Crystal record: Li3SbSe2Te2 (Cmm2)

This crystal was modelled from Ag3NbSe2Te2 (Cmm2; itself a constructed crystal) by replacing Ag by Li, then replacing Nb by Sb.

HSE06: hybrid DFT (our DFT code), gave the structure
r2SCAN: meta-GGA DFT (our DFT code), relaxed for itself
MACE-MPA-0: machine-learned potential, relaxed for itself
LAK: meta-GGA DFT (VASP), at the HSE06 geometry

Computing times, on virtual CPUs of a shared AMD EPYC server
Method | k-points | One run
HSE06 (our DFT code) | 4×4×4 | 1.7 min on 2 CPUs
r2SCAN (our DFT code) | 4×4×4 | 58 s on 1 CPU
LAK (VASP) | 4×4×4 | not given
HISS (our DFT code) | 3×3×3 | 1.7 min on 1 CPU
MACE-MPA-0 | n/a | under 1 s on 1 CPU
One run is the wall time to compute the 8-atom cell from scratch, at fixed geometry with those k-points, plus any analysis of its bands, orbitals and charges, which differs between methods. Semilocal runs correct the energies, forces and stresses of HISS (our DFT code) for a coarse k-mesh, and a single run's time leaves them out.

Spin-orbit coupling is left out of the properties listed below, though the crystal holds Sb and Te.

The crystal is orthorhombic (Cmm2). Its primitive cell in POSCAR format:
Li3SbSe2Te2
1.0
4.4399 -4.8648 0
4.4399 4.8648 0
0 0 6.5989
Se Sb Li Te
2 1 3 2
Direct
0.7955 0.2045 0.7163
0.2045 0.7955 0.7163
0 0 0.4904
0 0 0.9799
0 0.5 0.5161
0.5 0 0.5161
0.2511 0.2511 0.2652
0.7489 0.7489 0.2652

Property | Method and value
Band gap (eV) | HSE06 gives 1.97, r2SCAN gives 1.31, LAK gives 1.52
Formation energy (eV/atom) | HSE06 gives −0.716, r2SCAN gives −0.716, MACE-MPA-0 gives −0.623
Volume per atom (Å³) | HSE06 gives 35.63, r2SCAN gives 35.00, MACE-MPA-0 gives 36.16
Bulk modulus (GPa) | MACE-MPA-0 gives 7
Harmonic-mean electron mass (m_e) | r2SCAN gives 0.478
Shear modulus (GPa) | MACE-MPA-0 gives 4
Debye temperature from elasticity (K) | MACE-MPA-0 gives 109

In HSE06 the gap is direct. PBEsol in our DFT code disagrees on the band gap, giving 0.81 eV.

At 0 K, HSE06 finds no imaginary vibration at the zone centre.